Relaxed structures: Cs3Li3As2

In Cs3Li3As2, every Li atom was replaced by Ag or In. Each began in the structure of Cs3Li3As2, and the atoms and the lattice relaxed within its symmetry.

Cs3Li3As2 (R-3m), relaxed in r2SCAN (VASP):
{"group": "R-3m", "cell": {"a": 6.537, "c": 22.147}, "sites": [["As", "6c", 0, 0, 0.2385], ["Cs", "3a", 0, 0, 0], ["Cs", "6c", 0, 0, 0.4019], ["Li", "9d", 0, 0.5, 0.5]]}

Cs3In3As2 (R-3m), held on the lattice of Cs3Li3As2, relaxed in r2SCAN (VASP):
{"group": "R-3m", "cell": {"a": 6.537, "c": 22.142}, "sites": [["As", "6c", 0, 0, 0.2638], ["Cs", "3a", 0, 0, 0], ["Cs", "6c", 0, 0, 0.4108], ["In", "9d", 0, 0.5, 0.5]]}

Cs3In3As2 (R-3m), held on the lattice of Cs3Li3As2, relaxed in PBEsol (VASP):
{"group": "R-3m", "cell": {"a": 6.405, "c": 22.131}, "sites": [["As", "6c", 0, 0, 0.2651], ["Cs", "3a", 0, 0, 0], ["Cs", "6c", 0, 0, 0.4108], ["In", "9d", 0, 0.5, 0.5]]}
